Relaxed surfaces of Sc3TaN4 (Cmmm)

Miller indices refer to the conventional cell with roughly a = 6.4 Å, b = 8.9 Å, c = 3.2 Å. A slab's termination, or an adsorbate's site, needn't be the most stable one. Unless it was free, the lattice is the bulk crystal's, which may come from another functional.

A (010) slab with N2Sc2 beyond the crystal's formula (N10Sc8Ta2), relaxed in r2SCAN:
20
Lattice="3.1377 0 0 0 6.3177 0 0 0 23.9027" pbc="T T F"
N 0 0 7.514
Sc 1.569 1.562 7.559
N 0 3.159 7.6
Sc 1.569 4.756 7.559
N 1.569 1.624 9.696
N 1.569 4.693 9.696
Sc 0 0 9.761
Ta 0 3.159 9.762
N 0 3.159 11.9
N 0 0 12.003
Sc 1.569 1.579 11.951
Sc 1.569 4.738 11.951
Ta 0 0 14.14
Sc 0 3.159 14.142
N 1.569 1.535 14.207
N 1.569 4.783 14.207
N 0 0 16.302
Sc 1.569 1.597 16.344
Sc 1.569 4.721 16.344
N 0 3.159 16.388

A (010) slab with N2ScTa beyond the crystal's formula (N10Sc7Ta3), relaxed in r2SCAN:
20
Lattice="3.1377 0 0 0 6.3177 0 0 0 23.7907" pbc="T T F"
N 1.569 1.671 7.409
N 1.569 4.647 7.409
Sc 0 0 7.505
Ta 0 3.159 7.629
N 0 3.159 9.615
N 0 0 9.69
Sc 1.569 1.54 9.699
Sc 1.569 4.777 9.699
Ta 0 0 11.895
N 1.569 1.55 11.895
Sc 0 3.159 11.895
N 1.569 4.768 11.895
N 0 0 14.101
Sc 1.569 1.54 14.091
Sc 1.569 4.777 14.091
N 0 3.159 14.176
Ta 0 3.159 16.162
Sc 0 0 16.286
N 1.569 1.671 16.382
N 1.569 4.647 16.382
